Relaxed structures from a DFT study of the reaction O-Hf(NEt2)3* → O-HfH(NEt2)2* + EtN=CHMe (β-hydride elimination; following O-H* + Hf(NEt2)4 → O-Hf(NEt2)3* + HNEt2; the grafted Hf is bonded to one O and one OH of the surface) on α-cristobalite SiO2(101) with 4.9 single silanols per nm²

They can include metastable forms and reference structures, such as a clean host or a free molecule. Learned potentials proposed many of the starting structures, and made any amorphous part.

A slab (C8H36HfN2O64Si32), relaxed in r2SCAN+rVV10 with the first 40 atoms held:
143
Lattice="12.8567 0 0 -2.0524 12.6918 0 0 0 27.5" pbc="T T F"
H 7.08 2.814 6
H 3.353 5.987 6
H -0.375 9.16 6
H 8.755 12.333 6
H 1.73 0.184 6.474
H 10.859 3.357 6.474
H 7.132 6.53 6.474
H 3.405 9.703 6.474
O 5.86 1.102 7.332
O 2.133 4.275 7.332
O 11.262 7.448 7.332
O 7.535 10.621 7.332
Si 6.589 2.542 7.355
Si 2.862 5.715 7.355
Si -0.866 8.888 7.355
Si 8.264 12.061 7.355
Si 2.254 0.294 7.843
O 9.266 0.518 7.774
Si 11.383 3.467 7.843
O 5.539 3.691 7.774
Si 7.656 6.64 7.843
O 1.812 6.864 7.774
Si 3.929 9.813 7.843
O 10.942 10.037 7.774
O 0 2.816 7.898
O 9.129 5.989 7.898
O 5.402 9.162 7.898
O 1.675 12.335 7.898
Si 5.232 0.017 8.345
O 2.383 1.84 8.29
Si 1.505 3.19 8.345
O 11.512 5.013 8.29
Si 10.634 6.363 8.345
O 7.785 8.186 8.29
Si 6.907 9.536 8.345
O 4.058 11.358 8.29
O 7.806 2.577 8.414
O 4.078 5.75 8.414
O 0.351 8.923 8.414
O 9.48 12.096 8.414
Si 1.65 8.062 8.85
Si 9.106 1.719 8.854
O 10.408 2.675 8.864
Si 5.379 4.893 8.85
O 6.68 5.851 8.862
O 2.951 9.021 8.863
Si 10.779 11.238 8.853
O -0.775 12.193 8.864
O 5.223 0.671 9.819
O 1.527 3.818 9.831
O 10.662 7.012 9.82
O 6.917 10.189 9.823
O 5.205 4.32 10.349
O 1.47 7.442 10.33
O 10.57 10.664 10.348
O 8.928 1.149 10.359
O 9.221 5.338 11.228
O 5.454 8.541 11.237
Si 4.554 0.454 11.271
O 0.088 2.159 11.271
Si 0.867 3.581 11.281
Si 9.994 6.76 11.26
Si 6.256 9.946 11.269
O 1.717 11.732 11.267
O 3.568 1.676 11.635
O -0.157 4.79 11.606
O 8.964 7.957 11.596
O 5.245 11.153 11.637
Si 9.413 1.363 11.892
Si 5.688 4.554 11.877
Si 1.946 7.687 11.858
Si 11.073 10.849 11.878
O 10.877 0.742 12.15
O 7.155 3.934 12.135
O 3.416 7.079 12.137
O -0.317 10.218 12.077
O 5.82 6.126 12.226
O 2.07 9.261 12.16
O 9.529 2.927 12.269
O -1.661 12.412 12.272
O 5.756 0.491 12.358
Si 12.43 1.105 12.397
O 2.013 3.617 12.42
Si 8.701 4.308 12.374
O 11.153 6.785 12.389
Si 4.958 7.482 12.367
O 7.423 9.953 12.39
Si 1.225 10.626 12.359
Si -0.379 5.925 12.742
Si 8.741 9.081 12.743
Si 5.007 12.321 12.726
O 8.353 0.585 12.844
Si 3.363 2.801 12.795
O 4.629 3.807 12.835
O 0.892 6.923 12.822
O 10.018 10.067 12.829
O 8.93 5.004 13.832
O 5.182 8.154 13.837
O 1.496 11.198 13.823
O -0.211 1.764 13.872
H 0.688 1.726 14.226
O 3.07 2.151 14.244
H 9.836 4.962 14.17
O -0.727 5.223 14.171
H 6.094 8.143 14.161
O 8.385 8.36 14.161
O 4.608 11.646 14.177
H 8.746 7.479 14.311
H -0.299 4.384 14.369
H 4.966 10.779 14.411
H 3.798 1.703 14.739
H 2.616 8.452 14.824
H -0.979 10.51 15.095
H 1.923 0.145 15.257
H 10.563 11.651 15.418
H 4.908 0.807 15.475
Hf 2.472 11.646 15.466
C -1.388 11.203 15.834
C 2.374 8.302 15.879
H 2.274 7.229 16.044
H 1.407 8.771 16.084
H 6.313 10.946 16.174
C -0.359 12.277 16.17
N 3.588 10.317 16.503
H 4.408 8.373 16.553
H -1.676 10.627 16.715
N 0.892 11.737 16.707
C 3.464 8.898 16.754
H 1.263 0.317 16.868
C 5.972 10.726 17.188
H 4.354 12.139 17.166
H 6.16 9.671 17.391
C 4.491 11.054 17.364
H 3.231 8.726 17.818
H 6.582 11.313 17.877
C 0.811 11.339 18.105
H 1.596 10.603 18.299
H -0.144 10.832 18.3
H 4.211 10.915 18.422
H 3.997 0.292 18.933
H 2.257 0.578 18.905
C 0.971 12.51 19.071
H 0.891 12.175 20.107

A slab (C8H36HfN2O64Si32), relaxed in r2SCAN+rVV10 with the first 40 atoms held:
143
Lattice="12.8567 0 0 -2.0524 12.6918 0 0 0 27.5" pbc="T T F"
H 7.08 2.814 6
H 3.353 5.987 6
H -0.375 9.16 6
H 8.755 12.333 6
H 1.73 0.184 6.474
H 10.859 3.357 6.474
H 7.132 6.53 6.474
H 3.405 9.703 6.474
O 5.86 1.102 7.332
O 2.133 4.275 7.332
O 11.262 7.448 7.332
O 7.535 10.621 7.332
Si 6.589 2.542 7.355
Si 2.862 5.715 7.355
Si -0.866 8.888 7.355
Si 8.264 12.061 7.355
Si 2.254 0.294 7.843
O 9.266 0.518 7.774
Si 11.383 3.467 7.843
O 5.539 3.691 7.774
Si 7.656 6.64 7.843
O 1.812 6.864 7.774
Si 3.929 9.813 7.843
O 10.942 10.037 7.774
O 0 2.816 7.898
O 9.129 5.989 7.898
O 5.402 9.162 7.898
O 1.675 12.335 7.898
Si 5.232 0.017 8.345
O 2.383 1.84 8.29
Si 1.505 3.19 8.345
O 11.512 5.013 8.29
Si 10.634 6.363 8.345
O 7.785 8.186 8.29
Si 6.907 9.536 8.345
O 4.058 11.358 8.29
O 7.806 2.577 8.414
O 4.078 5.75 8.414
O 0.351 8.923 8.414
O 9.48 12.096 8.414
Si 9.106 1.719 8.854
O 10.408 2.675 8.865
Si 5.379 4.893 8.851
O 6.68 5.851 8.862
Si 1.651 8.062 8.85
O 2.951 9.021 8.864
Si 10.779 11.238 8.853
O -0.775 12.193 8.864
O 5.223 0.669 9.82
O 1.529 3.818 9.832
O 10.661 7.011 9.82
O 6.916 10.188 9.823
O 5.204 4.32 10.349
O 1.469 7.447 10.332
O 10.573 10.666 10.348
O 8.924 1.148 10.357
O 9.223 5.334 11.229
O 5.457 8.536 11.237
Si 4.557 0.451 11.271
O 0.09 2.155 11.266
Si 0.869 3.577 11.281
Si 9.995 6.757 11.261
Si 6.257 9.941 11.27
O 1.724 11.727 11.272
O 3.568 1.67 11.635
O -0.155 4.785 11.606
O 8.964 7.953 11.599
O 5.243 11.146 11.639
Si 9.413 1.359 11.888
Si 5.689 4.551 11.877
Si 1.946 7.685 11.862
Si 11.074 10.849 11.879
O 10.878 0.737 12.137
O 7.156 3.93 12.131
O 3.417 7.077 12.134
O -0.316 10.219 12.079
O 5.82 6.121 12.232
O 2.069 9.259 12.173
O 9.53 2.922 12.269
O -1.66 12.411 12.276
O 5.76 0.491 12.357
Si 12.428 1.103 12.392
O 2.013 3.61 12.423
Si 8.702 4.303 12.373
O 11.154 6.781 12.389
Si 4.959 7.478 12.368
O 7.423 9.949 12.391
Si 1.226 10.626 12.365
Si -0.378 5.92 12.743
Si 8.742 9.079 12.744
Si 5.009 12.318 12.725
O 8.357 0.579 12.842
Si 3.364 2.794 12.796
O 4.631 3.801 12.834
O 0.892 6.917 12.823
O 10.018 10.066 12.827
O 8.93 4.997 13.832
O 5.178 8.154 13.836
O 1.492 11.202 13.831
O -0.222 1.769 13.866
H 0.669 1.715 14.234
O 3.078 2.142 14.245
H 9.835 4.953 14.172
O -0.726 5.216 14.171
H 6.086 8.142 14.167
O 8.389 8.362 14.163
O 4.608 11.645 14.176
H 8.754 7.484 14.318
H -0.307 4.37 14.361
H 4.95 10.771 14.411
H 3.813 1.701 14.737
H 2.678 8.425 14.803
H -0.832 10.531 14.966
H 1.807 0.224 15.343
H 10.607 11.518 15.339
H 4.951 0.813 15.442
Hf 2.484 11.663 15.456
C -1.319 11.116 15.749
C 2.346 8.34 15.84
H 1.391 8.866 15.945
H 2.17 7.284 16.048
H 6.352 10.87 16.083
C -0.404 12.251 16.2
N 3.608 10.323 16.486
H 4.328 8.348 16.65
H -1.57 10.439 16.564
N 0.906 11.825 16.701
C 3.398 8.92 16.77
H 1.15 0.169 16.967
C 6.029 10.626 17.097
H 4.467 12.1 17.161
H 6.179 9.557 17.257
C 4.568 11.009 17.329
H 3.085 8.794 17.821
H 6.682 11.162 17.788
C 0.982 11.657 18.145
H 0.375 9.576 18.212
H 4.322 10.855 18.393
H 2.03 11.485 18.411
H -0.922 10.708 18.619
H 0.689 12.596 18.638
C 0.146 10.515 18.72
H 0.361 10.395 19.784

A slab (C8H36HfN2O64Si32), relaxed in r2SCAN+rVV10 with the first 40 atoms held:
143
Lattice="12.8567 0 0 -2.0524 12.6918 0 0 0 27.5" pbc="T T F"
H 7.08 2.814 6
H 3.353 5.987 6
H -0.375 9.16 6
H 8.755 12.333 6
H 1.73 0.184 6.474
H 10.859 3.357 6.474
H 7.132 6.53 6.474
H 3.405 9.703 6.474
O 5.86 1.102 7.332
O 2.133 4.275 7.332
O 11.262 7.448 7.332
O 7.535 10.621 7.332
Si 6.589 2.542 7.355
Si 2.862 5.715 7.355
Si -0.866 8.888 7.355
Si 8.264 12.061 7.355
Si 2.254 0.294 7.843
O 9.266 0.518 7.774
Si 11.383 3.467 7.843
O 5.539 3.691 7.774
Si 7.656 6.64 7.843
O 1.812 6.864 7.774
Si 3.929 9.813 7.843
O 10.942 10.037 7.774
O 0 2.816 7.898
O 9.129 5.989 7.898
O 5.402 9.162 7.898
O 1.675 12.335 7.898
Si 5.232 0.017 8.345
O 2.383 1.84 8.29
Si 1.505 3.19 8.345
O 11.512 5.013 8.29
Si 10.634 6.363 8.345
O 7.785 8.186 8.29
Si 6.907 9.536 8.345
O 4.058 11.358 8.29
O 7.806 2.577 8.414
O 4.078 5.75 8.414
O 0.351 8.923 8.414
O 9.48 12.096 8.414
Si 1.65 8.063 8.85
Si 9.106 1.719 8.852
O 10.407 2.676 8.865
Si 5.379 4.894 8.853
O 6.68 5.85 8.863
O 2.952 9.02 8.863
Si 10.781 11.237 8.855
O -0.776 12.195 8.863
O 5.221 0.679 9.817
O 1.524 3.825 9.827
O 10.648 7 9.827
O 6.924 10.184 9.823
O 1.464 7.453 10.333
O 8.922 1.143 10.352
O 5.205 4.331 10.357
O 10.595 10.66 10.353
O 5.462 8.526 11.237
O 1.7 11.732 11.236
Si 4.541 0.451 11.261
O 0.048 2.181 11.251
Si 0.846 3.592 11.268
O 9.183 5.354 11.258
Si 9.976 6.768 11.27
Si 6.254 9.936 11.262
O 3.56 1.674 11.638
O -0.168 4.811 11.584
O 8.963 7.981 11.602
O 5.226 11.136 11.605
Si 9.395 1.359 11.886
Si 5.662 4.558 11.895
Si 1.929 7.703 11.864
Si 11.077 10.871 11.889
O 3.4 7.094 12.143
O -0.315 10.256 12.141
O 10.86 0.751 12.155
O 7.124 3.934 12.176
O 2.055 9.276 12.172
O 9.498 2.925 12.261
O 5.792 6.125 12.265
O -1.671 12.441 12.251
O 5.741 0.465 12.353
Si 12.412 1.126 12.387
O 1.987 3.615 12.41
Si 8.676 4.307 12.393
O 11.134 6.784 12.4
Si 4.941 7.491 12.378
O 7.411 9.966 12.391
Si 1.237 10.659 12.375
Si -0.391 5.928 12.737
Si 8.737 9.107 12.747
Si 4.998 12.291 12.707
O 8.33 0.573 12.825
Si 3.329 2.793 12.799
O 4.593 3.807 12.84
O 0.873 6.934 12.822
O 10.009 10.098 12.834
O 5.152 8.191 13.839
O 1.588 11.273 13.805
O -0.21 1.796 13.853
O 8.921 4.968 13.864
H 0.675 1.693 14.229
H 6.107 1.909 14.222
O 3.022 2.141 14.239
H 9.837 4.95 14.175
O -0.725 5.201 14.157
H 6.06 8.181 14.175
O 8.373 8.396 14.167
O 4.634 11.61 14.16
H -0.317 4.344 14.322
H 4.903 10.695 14.322
H 8.785 7.548 14.362
H 2.233 8.718 14.747
H 3.731 1.742 14.816
C 6.082 1.991 15.309
H 8.169 2.517 15.381
H 5.746 3.017 15.516
Hf 2.44 11.779 15.504
H 7.86 0.798 15.657
N 5.096 1.034 15.816
C 1.934 8.584 15.789
C 7.493 1.805 15.859
H 1.662 7.536 15.918
H 1.04 9.188 15.975
H 6.19 10.525 16.085
H 0.833 11.819 16.422
H 3.934 8.335 16.491
N 3.413 10.377 16.594
C 3.068 8.969 16.72
H 7.543 1.982 16.935
H 2.791 2.034 17.078
H 4.067 3.258 17.084
H 5.872 9.108 17.096
C 5.879 10.198 17.08
C 4.782 1.218 17.243
H 4.6 11.876 17.439
C 3.753 2.306 17.516
C 4.519 10.782 17.458
H 4.371 0.271 17.645
H 5.7 1.4 17.813
H 2.788 8.758 17.764
H 6.643 10.533 17.784
H 4.288 10.509 18.499
H 3.618 2.449 18.589

A slab (C8H36HfN2O64Si32), relaxed in r2SCAN+rVV10 with the first 40 atoms held:
143
Lattice="12.8567 0 0 -2.0524 12.6918 0 0 0 27.5" pbc="T T F"
H 7.08 2.814 6
H 3.353 5.987 6
H -0.375 9.16 6
H 8.755 12.333 6
H 1.73 0.184 6.474
H 10.859 3.357 6.474
H 7.132 6.53 6.474
H 3.405 9.703 6.474
O 5.86 1.102 7.332
O 2.133 4.275 7.332
O 11.262 7.448 7.332
O 7.535 10.621 7.332
Si 6.589 2.542 7.355
Si 2.862 5.715 7.355
Si -0.866 8.888 7.355
Si 8.264 12.061 7.355
Si 2.254 0.294 7.843
O 9.266 0.518 7.774
Si 11.383 3.467 7.843
O 5.539 3.691 7.774
Si 7.656 6.64 7.843
O 1.812 6.864 7.774
Si 3.929 9.813 7.843
O 10.942 10.037 7.774
O 0 2.816 7.898
O 9.129 5.989 7.898
O 5.402 9.162 7.898
O 1.675 12.335 7.898
Si 5.232 0.017 8.345
O 2.383 1.84 8.29
Si 1.505 3.19 8.345
O 11.512 5.013 8.29
Si 10.634 6.363 8.345
O 7.785 8.186 8.29
Si 6.907 9.536 8.345
O 4.058 11.358 8.29
O 7.806 2.577 8.414
O 4.078 5.75 8.414
O 0.351 8.923 8.414
O 9.48 12.096 8.414
Si 1.651 8.062 8.85
Si 9.107 1.719 8.854
O 10.407 2.676 8.865
Si 5.379 4.893 8.85
O 6.68 5.85 8.862
O 2.95 9.022 8.863
Si 10.779 11.238 8.852
O -0.776 12.194 8.864
O 5.223 0.676 9.817
O 1.524 3.82 9.831
O 10.658 7.011 9.822
O 6.914 10.192 9.822
O 5.206 4.316 10.348
O 1.475 7.439 10.329
O 10.575 10.661 10.346
O 8.932 1.143 10.357
O 9.217 5.347 11.241
O 5.46 8.545 11.245
Si 4.555 0.462 11.269
O 0.084 2.173 11.281
Si 0.866 3.592 11.282
Si 9.993 6.768 11.265
Si 6.257 9.952 11.271
O 1.719 11.74 11.265
O 3.568 1.682 11.637
O -0.154 4.805 11.607
O 8.968 7.97 11.601
O 5.244 11.157 11.642
Si 9.42 1.361 11.888
Si 5.693 4.552 11.875
Si 1.955 7.69 11.855
Si 11.083 10.854 11.873
O 7.158 3.927 12.132
O 3.423 7.079 12.14
O 2.082 9.266 12.148
O -0.309 10.22 12.078
O 10.883 0.739 12.15
O 5.828 6.124 12.218
O 9.537 2.927 12.255
O -1.648 12.418 12.257
O 5.758 0.501 12.355
Si 12.435 1.106 12.398
O 2.015 3.631 12.418
Si 8.703 4.303 12.376
O 11.153 6.795 12.394
Si 4.966 7.479 12.369
O 7.428 9.967 12.388
Si 1.235 10.628 12.355
Si -0.374 5.94 12.744
Si 8.747 9.099 12.743
Si 5.008 12.331 12.726
O 8.357 0.589 12.843
Si 3.362 2.809 12.794
O 4.633 3.81 12.837
O 0.897 6.936 12.824
O 10.027 10.08 12.83
O 8.932 4.977 13.843
O 5.194 8.14 13.843
O 1.511 11.193 13.819
O -0.204 1.745 13.881
H 0.699 1.722 14.225
O 3.06 2.164 14.243
H 9.836 4.93 14.182
O -0.72 5.246 14.177
H 6.107 8.133 14.161
O 8.385 8.391 14.166
O 4.603 11.669 14.182
H -0.24 4.446 14.413
H 8.797 7.542 14.358
H 4.981 10.819 14.444
H 3.784 1.713 14.742
H 2.673 8.445 14.864
H 1.955 0.066 15.17
H -1.08 10.461 15.242
H 10.553 11.732 15.381
H 4.883 0.828 15.479
Hf 2.464 11.663 15.471
C 2.443 8.296 15.923
C -1.452 11.265 15.881
H 2.382 7.221 16.098
H 1.462 8.734 16.13
C -0.355 12.294 16.129
H 6.286 11.142 16.255
N 3.596 10.355 16.516
H 4.476 8.439 16.594
N 0.872 11.732 16.698
H 1.315 0.418 16.758
C 3.516 8.937 16.786
H 11.041 10.823 16.809
H 4.239 12.221 17.189
C 5.934 10.904 17.261
C 4.433 11.145 17.397
H 6.177 9.862 17.473
H 3.288 8.775 17.853
H 6.49 11.528 17.963
H -0.072 10.51 18.134
C 0.744 11.243 18.062
H 1.662 10.7 18.306
H 4.133 10.996 18.447
H 1.627 0.166 18.946
H 3.376 0.393 19.039
C 0.524 12.343 19.097
H 0.512 11.922 20.104

A slab (C8H36HfN2O64Si32), relaxed in r2SCAN+rVV10 with the first 40 atoms held:
143
Lattice="12.8567 0 0 -2.0524 12.6918 0 0 0 27.5" pbc="T T F"
H 7.08 2.814 6
H 3.353 5.987 6
H -0.375 9.16 6
H 8.755 12.333 6
H 1.73 0.184 6.474
H 10.859 3.357 6.474
H 7.132 6.53 6.474
H 3.405 9.703 6.474
O 5.86 1.102 7.332
O 2.133 4.275 7.332
O 11.262 7.448 7.332
O 7.535 10.621 7.332
Si 6.589 2.542 7.355
Si 2.862 5.715 7.355
Si -0.866 8.888 7.355
Si 8.264 12.061 7.355
Si 2.254 0.294 7.843
O 9.266 0.518 7.774
Si 11.383 3.467 7.843
O 5.539 3.691 7.774
Si 7.656 6.64 7.843
O 1.812 6.864 7.774
Si 3.929 9.813 7.843
O 10.942 10.037 7.774
O 0 2.816 7.898
O 9.129 5.989 7.898
O 5.402 9.162 7.898
O 1.675 12.335 7.898
Si 5.232 0.017 8.345
O 2.383 1.84 8.29
Si 1.505 3.19 8.345
O 11.512 5.013 8.29
Si 10.634 6.363 8.345
O 7.785 8.186 8.29
Si 6.907 9.536 8.345
O 4.058 11.358 8.29
O 7.806 2.577 8.414
O 4.078 5.75 8.414
O 0.351 8.923 8.414
O 9.48 12.096 8.414
Si 1.65 8.061 8.849
Si 9.109 1.72 8.851
O 10.406 2.679 8.865
Si 5.377 4.892 8.858
O 6.68 5.848 8.863
O 2.951 9.02 8.863
Si 10.781 11.238 8.854
O -0.776 12.196 8.862
O 5.22 0.682 9.817
O 1.511 3.852 9.809
O 10.654 7.008 9.823
O 6.911 10.189 9.824
O 1.462 7.433 10.324
O 8.951 1.137 10.355
O 5.206 4.329 10.366
O 10.595 10.659 10.35
O 9.182 5.368 11.245
O 5.475 8.513 11.235
O 1.712 11.746 11.249
Si 4.541 0.47 11.267
O 0.09 2.2 11.27
Si 0.854 3.631 11.259
Si 9.977 6.781 11.262
Si 6.257 9.927 11.27
O 3.559 1.689 11.642
O -0.187 4.828 11.578
O 8.965 7.995 11.59
O 5.221 11.115 11.649
Si 9.427 1.37 11.886
Si 5.66 4.544 11.908
Si 1.936 7.696 11.851
Si 11.092 10.875 11.881
O 3.404 7.082 12.127
O 2.071 9.271 12.121
O -0.304 10.251 12.127
O 10.894 0.785 12.193
O 9.506 2.938 12.25
O 7.133 3.936 12.182
O -1.652 12.444 12.238
O 5.763 0.492 12.347
O 5.79 6.113 12.278
Si 12.458 1.143 12.406
O 2.027 3.716 12.359
Si 8.683 4.319 12.38
O 11.126 6.802 12.401
Si 4.941 7.481 12.376
O 7.422 9.971 12.391
Si 1.254 10.645 12.365
Si -0.395 5.948 12.732
Si 8.752 9.116 12.742
Si 5.012 12.311 12.704
O 8.359 0.572 12.821
Si 3.304 2.814 12.801
O 0.873 6.945 12.818
O 10.021 10.11 12.831
O 4.615 3.776 12.868
O 5.149 8.193 13.83
O 1.604 11.209 13.811
O -0.125 1.787 13.874
O 8.947 4.98 13.851
H 0.812 1.832 14.14
H 9.875 4.988 14.13
O 2.877 2.173 14.214
O -0.746 5.226 14.153
H 6.05 8.163 14.179
O 8.408 8.4 14.165
O 4.643 11.675 14.202
H 8.818 7.548 14.344
H 4.797 10.722 14.316
H -0.286 4.405 14.361
H 3.471 1.39 14.606
H 6.333 1.651 14.635
H 8.469 2.785 15.111
H -0.158 12.464 15.342
H 8.654 1.059 15.408
H -0.499 9.971 15.397
Hf 2.508 12.033 15.352
H 10.856 10.882 15.619
C 6.642 1.802 15.673
C 8.149 1.963 15.753
H 6.12 2.705 15.996
C -1.034 10.645 16.07
C -0.23 11.92 16.293
N 6.127 0.666 16.501
H 6.911 0.028 16.657
H 8.483 2.179 16.768
N 1.137 11.7 16.778
H -1.227 10.113 17.004
H -0.771 12.601 16.964
H 4.71 1.67 17.646
C 5.611 1.082 17.832
H 0.824 9.998 17.981
C 1.241 11.011 18.05
H 5.29 0.172 18.341
H 6.874 2.803 18.268
H 2.307 10.865 18.262
C 6.591 1.846 18.706
H 7.5 1.269 18.888
H -0.502 11.791 19.095
C 0.582 11.744 19.215
H 3.004 0.078 19.294
H 6.126 2.051 19.672
H 0.787 11.227 20.155
